Relaxed structures from a DFT study of interstitial Ni at the Si core of the basal 30° Shockley partial in SiC (P63mc)

They can include metastable forms and reference structures, such as a clean host or a free molecule. Learned potentials proposed many of the starting structures, and made any amorphous part.

The defect in the dipole's cell (C448NiSi448, charge +2), relaxed in r2SCAN:
897
Lattice="19.1785 -20.1684 -0.681 18.2296 20.1684 0.7312 0 0 12.3107" pbc="T T T"
C 20.702 -0.314 0.032
Si 11.869 0.265 0.049
Si 17.146 0.311 0.041
Si 20.808 -2.204 0.147
C 15.398 -0.33 0.094
Si 27.56 0.662 0.076
C 17.269 -17.957 0.176
Si 20.837 -17.333 0.187
C 20.887 -15.443 0.243
C 20.895 -5.356 0.249
Si 19.101 -4.732 0.235
C 19.049 -2.836 0.167
C 24.417 -2.81 0.203
Si 15.491 -2.219 0.198
C 15.553 -15.433 0.276
Si 19.116 -14.808 0.252
C 19.141 -12.914 0.287
C 24.502 -12.929 0.311
Si 15.588 -12.283 0.322
Si 20.926 -12.292 0.288
C 15.593 -10.402 0.324
C 20.931 -10.4 0.302
Si 17.37 -9.771 0.302
Si 22.713 -9.769 0.324
C 17.362 -7.879 0.286
C 22.704 -7.866 0.32
Si 15.582 -7.259 0.3
Si 20.916 -7.249 0.287
C 15.563 -5.375 0.275
Si 13.781 -4.754 0.314
Si 24.465 -4.713 0.285
C 13.743 -2.862 0.279
Si 10.249 -2.317 0.338
Si 26.185 -2.176 0.259
C 13.806 -12.899 0.362
C 10.258 -10.386 0.43
C 26.288 -10.408 0.383
Si 12.038 -9.768 0.377
Si 28.071 -9.777 0.447
C 12.033 -7.89 0.358
Si 10.253 -7.282 0.419
Si 26.283 -7.227 0.392
C 10.249 -5.412 0.423
C 26.278 -5.307 0.362
C 28.067 -7.86 0.471
Si 8.479 -4.783 0.496
Si 29.899 -4.719 0.536
C 8.486 -2.906 0.535
C 31.674 -5.355 0.585
C 29.946 -2.816 0.598
Si 4.998 -2.221 0.647
Si 8.666 0.247 0.591
C 3.218 -2.844 0.659
Si 31.758 -2.197 0.671
C 5.072 -0.328 0.744
C 31.86 -0.295 0.8
Si 3.325 0.312 0.77
Si 35.423 0.322 0.816
Si 30.13 0.357 0.881
C 3.424 2.202 0.867
Si 7.051 2.785 0.935
Si 33.747 2.85 0.944
C 8.848 2.114 0.988
C 30.197 2.251 1.013
C 7.09 4.683 0.993
Si 5.304 5.335 0.96
Si 7.112 7.854 1.038
Si 10.698 5.293 1.121
Si 32.024 5.384 1.063
C 10.691 7.209 1.122
Si 28.493 3.014 1.164
C 28.493 4.852 1.175
C 26.708 7.307 1.239
Si 12.473 7.848 1.205
Si 28.488 7.916 1.177
C 12.465 9.751 1.213
Si 24.925 10.405 1.231
C 24.928 12.283 1.225
Si 12.475 12.914 1.241
C 24.997 2.261 1.345
C 12.499 4.682 1.26
C 23.181 4.758 1.336
Si 16.076 5.349 1.332
Si 26.708 5.44 1.252
C 16.053 7.245 1.285
C 21.384 7.267 1.315
Si 17.827 7.877 1.307
Si 23.15 7.905 1.291
C 17.818 9.765 1.293
C 23.149 9.78 1.27
Si 14.25 10.386 1.259
Si 19.596 10.401 1.294
C 14.254 12.289 1.277
C 19.603 12.293 1.298
Si 17.828 12.914 1.305
Si 23.158 12.912 1.27
C 17.851 14.805 1.332
C 23.173 14.793 1.299
Si 16.082 15.436 1.328
Si 21.41 15.432 1.333
C 14.342 2.189 1.428
C 19.708 2.216 1.444
Si 12.524 2.784 1.357
Si 17.915 2.838 1.437
Si 23.215 2.876 1.394
C 17.867 4.726 1.365
Si 21.399 5.379 1.353
C 16.129 17.334 1.383
Si 17.924 17.963 1.405
Si 25.054 0.369 1.495
C 17.999 19.859 1.481
C 18.062 -0.322 1.589
C 23.34 -0.298 1.564
Si 14.452 0.298 1.606
Si 19.804 0.322 1.555
C 19.93 -17.96 1.71
Si 18.171 -17.327 1.726
C 16.394 -2.846 1.738
C 21.726 -2.825 1.708
Si 18.148 -2.211 1.695
Si 23.489 -2.189 1.71
C 12.665 -0.352 1.697
C 18.216 -15.439 1.785
Si 16.451 -14.801 1.815
Si 21.794 -14.817 1.792
C 21.819 -12.918 1.825
Si 18.254 -12.289 1.831
Si 23.607 -12.299 1.848
C 18.26 -10.401 1.839
Si 20.039 -9.77 1.838
C 14.695 -7.879 1.848
C 20.03 -7.873 1.827
Si 18.247 -7.254 1.819
C 18.225 -5.365 1.786
C 23.579 -5.34 1.826
Si 16.439 -4.739 1.797
Si 21.777 -4.724 1.783
C 27.205 -2.727 1.838
Si 12.828 -2.233 1.81
C 16.471 -12.911 1.851
Si 12.928 -12.265 1.914
C 12.929 -10.393 1.907
C 23.609 -10.4 1.868
Si 14.704 -9.767 1.867
Si 25.393 -9.769 1.913
C 25.387 -7.854 1.92
Si 12.913 -7.263 1.885
Si 23.595 -7.24 1.864
C 12.894 -5.378 1.869
Si 11.113 -4.756 1.945
Si 27.191 -4.674 1.908
Si 9.364 -9.769 1.978
C 9.362 -7.896 1.964
Si 7.589 -7.272 2.024
Si 28.966 -7.238 2.028
C 7.597 -5.399 2.045
C 28.974 -5.326 2.043
C 11.067 -2.831 1.952
Si 5.838 -4.748 2.104
Si 32.585 -4.729 2.146
Si 7.665 -2.258 2.116
Si 29.053 -2.173 2.128
C 5.875 -2.856 2.16
C 32.634 -2.826 2.207
Si 2.348 -2.209 2.209
Si 34.437 -2.203 2.249
C 7.826 -0.367 2.194
C 2.417 -0.314 2.285
C 34.52 -0.306 2.341
Si 0.667 0.319 2.304
Si 6.025 0.286 2.274
C 29.279 -0.296 2.423
Si 32.773 0.334 2.368
Si 27.65 0.562 2.401
C 6.125 2.174 2.441
Si 4.345 2.818 2.424
C 32.849 2.221 2.477
Si 31.11 2.875 2.548
C 4.394 4.711 2.483
Si 9.781 2.725 2.619
C 9.792 4.643 2.624
C 31.128 4.757 2.609
Si 8.001 5.305 2.557
C 8.009 7.218 2.582
C 27.627 2.385 2.726
Si 29.38 5.439 2.7
C 29.379 7.305 2.71
Si 9.793 7.843 2.651
C 9.787 9.752 2.676
Si 11.57 10.385 2.742
Si 25.853 2.938 2.845
C 25.829 4.8 2.811
Si 13.395 5.327 2.801
C 13.376 7.229 2.76
C 24.044 7.286 2.828
Si 15.154 7.864 2.811
Si 25.816 7.913 2.785
C 15.144 9.758 2.805
C 20.486 9.772 2.832
C 25.815 9.781 2.763
Si 16.926 10.393 2.828
Si 22.261 10.406 2.813
C 11.57 12.297 2.766
C 16.932 12.291 2.839
C 22.267 12.292 2.812
Si 15.154 12.911 2.825
Si 20.495 12.916 2.838
C 11.608 2.135 2.898
C 15.192 4.713 2.871
C 20.529 4.737 2.904
Si 18.743 5.363 2.897
Si 24.051 5.407 2.856
C 18.722 7.256 2.854
Si 20.491 7.888 2.851
C 15.178 14.807 2.852
C 20.515 14.802 2.866
Si 18.749 15.435 2.881
C 18.792 17.33 2.935
C 17.04 2.206 2.985
C 22.36 2.231 2.953
Si 15.238 2.824 2.956
Si 20.572 2.851 2.968
C 15.406 -0.334 3.139
C 20.708 -0.312 3.119
C 26.073 -0.242 3.052
Si 17.149 0.311 3.1
Si 22.446 0.34 3.079
C 19.052 -2.834 3.249
Si 20.812 -2.202 3.228
C 17.272 -17.957 3.255
Si 20.838 -17.334 3.262
C 20.888 -15.443 3.32
Si 19.117 -14.809 3.33
C 15.563 -5.375 3.35
C 20.896 -5.355 3.328
Si 19.102 -4.731 3.314
C 13.743 -2.866 3.336
C 24.45 -2.789 3.275
Si 15.491 -2.222 3.264
Si 26.235 -2.135 3.304
Si 11.792 0.254 3.298
C 15.555 -15.432 3.354
C 13.808 -12.899 3.44
C 19.141 -12.914 3.364
C 24.5 -12.926 3.389
Si 15.589 -12.283 3.398
Si 20.927 -12.292 3.365
C 15.593 -10.402 3.399
C 20.932 -10.4 3.379
Si 17.37 -9.771 3.379
Si 22.713 -9.769 3.401
C 12.033 -7.89 3.435
C 17.362 -7.879 3.362
C 22.705 -7.865 3.398
Si 15.582 -7.259 3.378
Si 20.916 -7.248 3.365
C 26.281 -5.306 3.436
Si 13.782 -4.757 3.387
Si 24.477 -4.7 3.361
C 10.257 -10.386 3.509
C 26.288 -10.408 3.46
Si 12.038 -9.769 3.453
Si 28.071 -9.778 3.525
C 28.066 -7.861 3.549
Si 10.253 -7.283 3.487
Si 26.284 -7.225 3.468
C 10.248 -5.414 3.493
Si 8.476 -4.788 3.585
Si 29.898 -4.717 3.611
C 8.474 -2.916 3.645
Si 10.229 -2.316 3.599
C 31.673 -5.354 3.663
C 3.219 -2.844 3.731
C 29.94 -2.814 3.669
Si 4.999 -2.221 3.716
Si 31.759 -2.196 3.751
C 5.081 -0.327 3.788
Si 3.329 0.311 3.827
Si 8.594 0.262 3.84
C 31.881 -0.297 3.899
Si 35.427 0.322 3.897
Si 30.158 0.361 3.938
C 3.427 2.201 3.942
Si 7.036 2.8 4.02
Si 33.75 2.851 4.022
Si 5.3 5.34 4.039
C 8.812 2.137 4.085
C 30.223 2.244 4.094
C 7.082 4.693 4.072
Si 32.027 5.385 4.14
Si 7.112 7.854 4.116
C 10.218 -0.506 4.161
Si 28.511 2.956 4.221
Si 10.7 5.293 4.195
C 10.691 7.209 4.198
C 12.504 4.687 4.331
C 28.491 4.811 4.255
Si 26.713 5.427 4.329
C 26.711 7.298 4.317
Si 12.473 7.848 4.282
Si 28.488 7.915 4.258
C 12.465 9.751 4.291
C 23.15 9.778 4.347
Si 14.249 10.386 4.337
Si 24.925 10.405 4.309
C 24.929 12.284 4.302
Si 12.475 12.915 4.318
Si 23.158 12.912 4.346
C 25.004 2.27 4.414
Si 12.537 2.795 4.428
C 17.865 4.725 4.443
C 23.184 4.757 4.412
Si 16.075 5.348 4.41
Si 21.401 5.379 4.429
C 16.053 7.244 4.363
C 21.385 7.267 4.393
Si 17.827 7.876 4.385
Si 23.152 7.902 4.368
C 17.818 9.765 4.37
Si 19.596 10.4 4.372
C 14.253 12.289 4.354
C 19.603 12.293 4.377
Si 17.828 12.914 4.383
C 17.852 14.805 4.411
C 23.173 14.793 4.372
Si 16.083 15.435 4.406
Si 21.41 15.432 4.408
Si 25.112 0.394 4.535
C 14.358 2.191 4.5
C 19.706 2.215 4.521
Si 17.912 2.836 4.515
Si 23.217 2.877 4.467
C 16.131 17.333 4.463
Si 17.925 17.963 4.484
C 23.391 -0.292 4.634
Si 19.797 0.322 4.634
C 18.001 19.858 4.562
C 18.046 -0.32 4.668
Si 14.536 0.297 4.668
C 19.934 -17.961 4.788
Si 18.173 -17.328 4.805
C 16.384 -2.842 4.816
C 21.741 -2.819 4.783
Si 18.141 -2.209 4.773
Si 23.51 -2.186 4.78
C 12.848 -0.367 4.754
C 18.217 -15.44 4.863
Si 16.452 -14.801 4.894
Si 21.791 -14.813 4.87
C 16.471 -12.91 4.929
C 21.817 -12.915 4.903
Si 18.254 -12.289 4.909
Si 23.606 -12.299 4.926
C 18.259 -10.401 4.916
C 23.609 -10.4 4.946
Si 14.708 -9.774 4.944
Si 20.038 -9.77 4.916
C 14.705 -7.893 4.926
C 20.029 -7.873 4.905
Si 18.245 -7.253 4.897
Si 23.596 -7.238 4.939
C 12.928 -5.418 4.947
C 18.222 -5.364 4.863
C 23.584 -5.336 4.9
Si 16.435 -4.737 4.875
Si 21.782 -4.721 4.858
C 27.2 -2.737 4.906
Si 12.873 -2.26 4.884
Si 12.927 -12.269 4.991
C 12.928 -10.395 4.984
Si 25.393 -9.77 4.989
C 9.364 -7.889 5.042
C 25.387 -7.854 4.996
Si 12.93 -7.283 4.962
Si 11.153 -4.836 5.019
Si 27.188 -4.679 4.982
C 11.168 -3.008 5.021
Si 9.365 -9.765 5.056
Si 7.587 -7.274 5.103
Si 28.966 -7.238 5.105
C 7.589 -5.404 5.125
C 28.973 -5.326 5.119
Si 5.828 -4.754 5.182
Si 32.585 -4.73 5.224
C 5.842 -2.869 5.24
Si 7.602 -2.25 5.198
Si 29.03 -2.186 5.187
C 32.634 -2.829 5.285
Si 2.356 -2.209 5.287
Si 34.438 -2.204 5.328
C 7.614 -0.358 5.294
C 2.437 -0.314 5.362
C 29.18 -0.277 5.417
C 34.53 -0.307 5.423
Si 0.677 0.317 5.382
Si 5.928 0.302 5.365
Si 32.789 0.334 5.442
C 6.1 2.187 5.521
Si 4.334 2.83 5.504
C 32.856 2.222 5.557
Si 31.121 2.882 5.622
C 4.388 4.719 5.561
Si 8.003 5.306 5.633
Si 9.8 2.738 5.686
C 9.798 4.651 5.701
C 31.132 4.758 5.685
C 8.009 7.219 5.66
Si 9.794 7.842 5.728
Si 27.624 0.539 5.757
C 27.604 2.334 5.786
Si 29.378 5.426 5.772
C 13.375 7.227 5.838
C 29.377 7.295 5.786
C 9.788 9.751 5.754
C 25.816 9.781 5.84
Si 11.57 10.385 5.82
C 11.57 12.297 5.843
C 10.244 -0.515 5.9
Si 25.83 2.936 5.925
C 25.83 4.793 5.89
Si 13.393 5.324 5.881
Si 24.049 5.406 5.934
C 18.722 7.256 5.931
C 24.045 7.284 5.906
Si 15.153 7.863 5.889
Si 20.492 7.888 5.928
Si 25.817 7.911 5.861
C 15.144 9.758 5.883
C 20.486 9.772 5.909
Si 16.925 10.393 5.906
Si 22.261 10.406 5.89
C 16.931 12.29 5.917
C 22.268 12.293 5.889
Si 15.154 12.911 5.902
Si 20.495 12.917 5.915
C 15.178 14.806 5.93
C 20.517 14.803 5.944
C 11.638 2.153 5.958
C 22.364 2.231 6.026
Si 15.234 2.823 6.036
Si 20.573 2.851 6.044
C 15.191 4.712 5.952
C 20.53 4.737 5.98
Si 18.743 5.363 5.974
Si 18.751 15.436 5.959
C 18.797 17.331 6.013
Si 22.462 0.341 6.146
C 17.037 2.206 6.066
C 15.396 -0.33 6.249
C 20.719 -0.311 6.186
C 26.062 -0.266 6.156
Si 11.868 0.265 6.205
Si 17.143 0.312 6.196
C 17.272 -17.957 6.334
Si 20.837 -17.333 6.342
C 19.054 -2.833 6.321
Si 20.815 -2.201 6.299
C 15.555 -15.432 6.433
C 20.887 -15.443 6.398
Si 19.117 -14.808 6.408
C 19.141 -12.914 6.442
Si 20.927 -12.292 6.444
C 17.362 -7.879 6.441
Si 20.917 -7.248 6.441
C 15.562 -5.375 6.43
C 20.897 -5.354 6.402
Si 19.103 -4.73 6.389
Si 24.475 -4.707 6.439
C 13.742 -2.862 6.434
C 24.448 -2.795 6.355
Si 15.49 -2.219 6.353
Si 26.232 -2.169 6.381
C 13.807 -12.901 6.518
C 24.502 -12.93 6.466
Si 15.589 -12.284 6.477
C 15.593 -10.402 6.48
C 20.932 -10.4 6.457
C 26.288 -10.408 6.537
Si 12.037 -9.77 6.532
Si 17.37 -9.771 6.457
Si 22.713 -9.769 6.478
C 12.033 -7.891 6.513
C 22.705 -7.865 6.473
Si 15.582 -7.26 6.456
Si 26.283 -7.23 6.544
C 26.28 -5.312 6.512
Si 13.781 -4.754 6.469
Si 10.249 -2.317 6.493
C 10.256 -10.389 6.585
Si 28.071 -9.778 6.603
C 28.067 -7.862 6.626
Si 10.253 -7.282 6.574
C 10.249 -5.412 6.578
C 31.67 -5.351 6.74
Si 8.479 -4.783 6.651
Si 29.894 -4.71 6.685
C 8.486 -2.906 6.69
C 29.929 -2.798 6.738
Si 8.666 0.247 6.746
C 3.218 -2.845 6.815
Si 4.998 -2.221 6.802
Si 31.752 -2.197 6.822
C 5.072 -0.328 6.9
Si 3.325 0.312 6.926
C 31.865 -0.296 6.951
Si 35.428 0.322 6.975
Si 30.153 0.384 6.996
C 3.425 2.202 7.023
C 8.847 2.114 7.144
Si 7.05 2.785 7.09
Si 33.751 2.851 7.102
C 7.09 4.683 7.148
Si 5.304 5.335 7.116
C 30.216 2.255 7.159
Si 32.027 5.384 7.219
Si 7.112 7.854 7.193
Si 28.502 2.949 7.312
C 28.482 4.8 7.324
Si 10.698 5.293 7.276
C 10.691 7.209 7.277
Si 28.487 7.912 7.332
C 12.499 4.682 7.415
Si 26.708 5.425 7.409
C 16.053 7.245 7.44
C 26.71 7.296 7.395
Si 12.473 7.849 7.36
Si 23.152 7.902 7.446
C 12.465 9.751 7.368
C 17.818 9.765 7.448
C 23.149 9.778 7.424
Si 14.249 10.386 7.414
Si 19.596 10.401 7.449
Si 24.925 10.404 7.386
C 14.252 12.29 7.432
C 24.928 12.282 7.38
Si 12.473 12.916 7.396
Si 23.158 12.911 7.425
C 24.999 2.263 7.494
Si 12.524 2.785 7.512
Si 23.212 2.876 7.546
C 17.867 4.726 7.52
C 23.183 4.756 7.49
Si 16.076 5.349 7.487
Si 21.399 5.378 7.507
C 21.385 7.266 7.47
Si 17.827 7.877 7.462
C 19.603 12.293 7.454
Si 17.828 12.914 7.46
C 17.852 14.805 7.488
C 23.173 14.793 7.454
Si 16.083 15.435 7.484
Si 21.41 15.432 7.489
C 16.131 17.333 7.54
Si 25.097 0.387 7.641
C 14.342 2.189 7.583
C 19.708 2.216 7.596
Si 17.915 2.838 7.591
Si 17.925 17.963 7.561
C 18.003 19.858 7.639
C 18.061 -0.322 7.739
C 23.377 -0.294 7.709
Si 19.804 0.322 7.704
Si 18.148 -2.211 7.848
Si 14.451 0.298 7.761
C 19.931 -17.96 7.867
Si 18.172 -17.327 7.883
C 18.216 -15.439 7.941
Si 21.794 -14.817 7.947
C 18.226 -5.365 7.939
Si 21.779 -4.723 7.935
C 16.395 -2.846 7.892
C 21.732 -2.822 7.858
Si 23.495 -2.188 7.854
C 12.664 -0.352 7.853
Si 16.452 -14.801 7.972
C 16.472 -12.912 8.007
C 21.819 -12.918 7.98
Si 18.254 -12.289 7.986
Si 23.607 -12.299 8.003
C 18.26 -10.401 7.994
C 23.609 -10.4 8.023
Si 14.703 -9.769 8.022
Si 20.039 -9.77 7.993
C 14.694 -7.88 8.003
C 20.03 -7.873 7.981
Si 12.913 -7.263 8.04
Si 18.247 -7.254 7.973
Si 23.595 -7.243 8.015
C 12.894 -5.378 8.024
C 23.58 -5.342 7.976
Si 16.44 -4.739 7.951
C 27.198 -2.756 7.973
Si 12.828 -2.234 7.965
Si 12.926 -12.27 8.068
C 12.927 -10.397 8.062
Si 9.364 -9.769 8.132
Si 25.393 -9.771 8.067
C 9.362 -7.897 8.119
C 25.386 -7.856 8.073
Si 11.113 -4.756 8.1
Si 27.19 -4.692 8.057
C 11.067 -2.831 8.107
Si 7.589 -7.272 8.178
Si 28.967 -7.24 8.182
C 7.597 -5.399 8.2
C 28.975 -5.327 8.194
Si 5.838 -4.748 8.259
Si 32.583 -4.728 8.3
C 5.875 -2.856 8.316
Si 7.665 -2.258 8.271
Si 29.026 -2.168 8.268
C 7.826 -0.368 8.349
C 32.629 -2.825 8.359
Si 2.348 -2.209 8.364
Si 34.435 -2.203 8.403
C 2.418 -0.314 8.442
Si 6.025 0.286 8.429
C 29.205 -0.258 8.456
C 34.516 -0.306 8.496
Si 0.669 0.319 8.461
Si 32.768 0.335 8.519
C 6.125 2.174 8.597
C 32.847 2.221 8.634
Si 4.345 2.818 8.58
C 4.394 4.711 8.638
Si 31.108 2.877 8.708
Si 8.001 5.305 8.712
C 8.008 7.218 8.738
Si 9.781 2.725 8.774
C 9.792 4.643 8.78
C 31.126 4.755 8.763
Si 29.373 5.423 8.85
Si 9.793 7.843 8.806
C 9.788 9.751 8.832
C 27.6 2.353 8.87
C 13.376 7.229 8.915
C 29.375 7.293 8.859
Si 25.815 7.911 8.939
C 25.815 9.779 8.917
Si 11.571 10.385 8.897
C 11.57 12.296 8.921
Si 27.649 0.546 8.969
Si 25.829 2.935 9.007
C 15.192 4.713 9.026
C 25.825 4.794 8.969
Si 13.395 5.327 8.956
Si 24.047 5.407 9.013
C 18.721 7.256 9.009
C 24.043 7.285 8.984
Si 15.154 7.864 8.966
Si 20.491 7.888 9.006
C 15.144 9.758 8.96
C 20.485 9.772 8.987
Si 16.925 10.394 8.983
Si 22.26 10.406 8.967
C 16.931 12.291 8.994
C 22.267 12.292 8.967
Si 15.153 12.912 8.98
Si 20.495 12.916 8.993
C 15.176 14.807 9.007
C 20.515 14.802 9.022
Si 18.749 15.435 9.037
C 11.608 2.135 9.054
C 17.04 2.206 9.139
C 22.358 2.231 9.104
Si 15.238 2.824 9.111
Si 20.57 2.851 9.121
C 20.528 4.737 9.058
Si 18.742 5.363 9.052
C 18.793 17.33 9.091
C 25.989 -0.286 9.195
Si 22.439 0.338 9.22
C 15.406 -0.335 9.293
C 20.702 -0.313 9.26
Si 17.149 0.311 9.253
C 17.269 -17.957 9.411
Si 20.839 -17.333 9.418
C 19.051 -2.835 9.401
C 24.416 -2.815 9.432
Si 15.491 -2.222 9.418
Si 20.81 -2.203 9.378
Si 26.18 -2.217 9.412
C 15.553 -15.433 9.509
C 20.888 -15.443 9.475
Si 19.117 -14.808 9.485
C 19.141 -12.914 9.52
C 24.499 -12.926 9.544
Si 20.927 -12.292 9.521
C 20.931 -10.4 9.534
Si 17.37 -9.771 9.534
C 17.362 -7.879 9.517
Si 15.582 -7.26 9.533
Si 20.916 -7.249 9.519
C 15.563 -5.375 9.504
C 20.895 -5.356 9.481
Si 13.782 -4.757 9.542
Si 19.101 -4.731 9.468
Si 24.465 -4.721 9.518
C 13.743 -2.867 9.491
Si 11.792 0.254 9.453
C 13.806 -12.901 9.595
Si 15.588 -12.284 9.553
C 15.593 -10.402 9.554
C 26.288 -10.408 9.616
Si 12.037 -9.769 9.608
Si 22.713 -9.77 9.556
C 12.033 -7.891 9.59
C 22.705 -7.867 9.551
Si 10.253 -7.283 9.642
Si 26.283 -7.231 9.623
C 10.248 -5.414 9.648
C 26.278 -5.313 9.591
C 10.257 -10.387 9.662
Si 28.071 -9.778 9.68
C 28.067 -7.862 9.704
Si 8.476 -4.788 9.74
C 31.67 -5.351 9.817
Si 29.894 -4.713 9.761
C 8.474 -2.916 9.801
C 29.93 -2.801 9.812
Si 10.229 -2.316 9.754
C 3.219 -2.844 9.887
Si 5 -2.221 9.871
Si 31.751 -2.195 9.9
C 5.082 -0.327 9.943
C 31.851 -0.294 10.036
Si 3.33 0.311 9.983
Si 8.594 0.262 9.995
Si 35.422 0.323 10.052
Si 30.124 0.371 10.109
C 3.427 2.201 10.097
C 8.812 2.137 10.24
C 30.199 2.25 10.246
Si 7.036 2.8 10.175
Si 33.746 2.851 10.18
C 7.082 4.693 10.228
Si 5.301 5.34 10.194
C 10.219 -0.506 10.317
Si 32.024 5.383 10.297
Si 7.112 7.854 10.271
Si 28.482 2.959 10.404
C 28.483 4.813 10.403
Si 10.7 5.293 10.351
C 10.691 7.209 10.354
Si 12.474 7.848 10.437
Si 28.487 7.915 10.408
C 12.465 9.751 10.446
C 12.504 4.687 10.486
Si 26.706 5.431 10.487
C 16.053 7.244 10.518
C 21.383 7.268 10.548
C 26.708 7.301 10.472
Si 17.826 7.877 10.54
Si 23.15 7.905 10.523
C 17.818 9.765 10.526
C 23.149 9.78 10.501
Si 14.249 10.386 10.492
Si 19.595 10.401 10.527
Si 24.925 10.406 10.463
C 14.253 12.29 10.509
C 19.603 12.293 10.532
C 24.929 12.284 10.456
Si 12.474 12.916 10.474
Si 17.827 12.914 10.538
Si 23.158 12.912 10.501
C 23.173 14.793 10.527
C 24.991 2.268 10.574
Si 12.537 2.795 10.583
Si 23.208 2.878 10.624
C 17.865 4.725 10.598
C 23.179 4.759 10.568
Si 16.075 5.348 10.565
Si 21.397 5.38 10.585
C 17.851 14.805 10.566
Si 16.082 15.436 10.561
Si 21.41 15.432 10.564
C 16.129 17.334 10.617
Si 17.923 17.963 10.639
Ni 27.316 -0.67 10.71
Si 25.031 0.391 10.725
C 14.359 2.191 10.655
C 19.706 2.215 10.676
Si 17.912 2.836 10.67
C 17.998 19.859 10.717
C 18.044 -0.321 10.82
C 23.331 -0.3 10.775
Si 14.537 0.297 10.823
Si 19.794 0.32 10.784
C 19.933 -17.961 10.943
C 21.726 -2.826 10.938
Si 18.141 -2.21 10.927
Si 23.486 -2.189 10.939
C 12.849 -0.367 10.91
Si 18.172 -17.328 10.96
C 18.216 -15.44 11.018
Si 16.451 -14.801 11.049
Si 21.791 -14.813 11.026
C 18.222 -5.364 11.018
Si 16.435 -4.738 11.03
Si 21.776 -4.726 11.015
C 16.384 -2.843 10.971
Si 12.874 -2.26 11.039
C 16.47 -12.911 11.084
C 21.817 -12.915 11.058
Si 12.927 -12.266 11.145
Si 18.254 -12.289 11.064
Si 23.606 -12.299 11.082
C 12.929 -10.393 11.139
C 18.259 -10.401 11.072
C 23.609 -10.4 11.102
Si 14.709 -9.773 11.099
Si 20.038 -9.77 11.071
Si 25.393 -9.77 11.146
C 14.706 -7.892 11.081
C 20.029 -7.873 11.059
Si 12.93 -7.283 11.117
Si 18.245 -7.254 11.051
Si 23.594 -7.244 11.096
C 12.928 -5.417 11.102
C 23.577 -5.346 11.057
Si 27.187 -4.693 11.141
C 27.182 -2.774 11.098
Si 9.365 -9.765 11.211
C 9.365 -7.888 11.197
C 25.387 -7.855 11.153
Si 11.154 -4.836 11.174
C 11.168 -3.008 11.177
Si 7.588 -7.274 11.258
Si 28.968 -7.239 11.26
C 7.589 -5.404 11.281
C 28.975 -5.326 11.273
Si 5.828 -4.754 11.337
Si 32.583 -4.729 11.378
C 5.843 -2.869 11.395
C 32.629 -2.826 11.436
Si 7.602 -2.251 11.353
Si 2.355 -2.209 11.442
Si 29.064 -2.203 11.367
C 7.614 -0.358 11.449
Si 34.434 -2.203 11.48
C 2.436 -0.314 11.517
Si 0.676 0.318 11.537
Si 5.929 0.302 11.52
C 29.168 -0.28 11.606
C 34.515 -0.306 11.573
Si 32.769 0.336 11.596
C 6.101 2.187 11.677
C 32.844 2.222 11.71
Si 4.334 2.83 11.66
C 4.388 4.719 11.716
Si 9.8 2.738 11.842
Si 31.103 2.874 11.785
C 31.125 4.756 11.841
Si 8.003 5.306 11.789
C 8.009 7.219 11.816
C 9.798 4.651 11.856
Si 29.377 5.437 11.924
C 29.378 7.304 11.935
Si 9.794 7.842 11.884
C 9.788 9.751 11.909
C 27.588 2.433 11.964
C 25.815 4.814 12.047
Si 13.393 5.323 12.037
C 13.375 7.227 11.994
Si 15.154 7.863 12.044
Si 25.814 7.916 12.016
C 15.144 9.757 12.038
C 25.816 9.784 11.995
Si 11.571 10.385 11.975
Si 22.261 10.407 12.045
C 11.57 12.296 11.998
C 22.268 12.294 12.045
C 10.245 -0.515 12.055
C 11.639 2.153 12.113
Si 25.822 2.958 12.083
C 15.191 4.712 12.107
C 20.528 4.737 12.136
Si 18.743 5.363 12.129
Si 24.042 5.416 12.091
C 18.722 7.256 12.086
C 24.04 7.292 12.061
Si 20.491 7.889 12.084
C 20.486 9.772 12.065
Si 16.925 10.393 12.061
C 16.931 12.291 12.072
Si 15.154 12.912 12.058
Si 20.495 12.917 12.071
C 15.177 14.807 12.085
C 20.517 14.803 12.099
Si 18.75 15.436 12.114
C 17.038 2.206 12.222
C 22.359 2.23 12.185
Si 15.235 2.822 12.192
Si 20.572 2.851 12.2
C 18.796 17.331 12.168
C 25.907 -0.276 12.284
Si 22.438 0.337 12.304
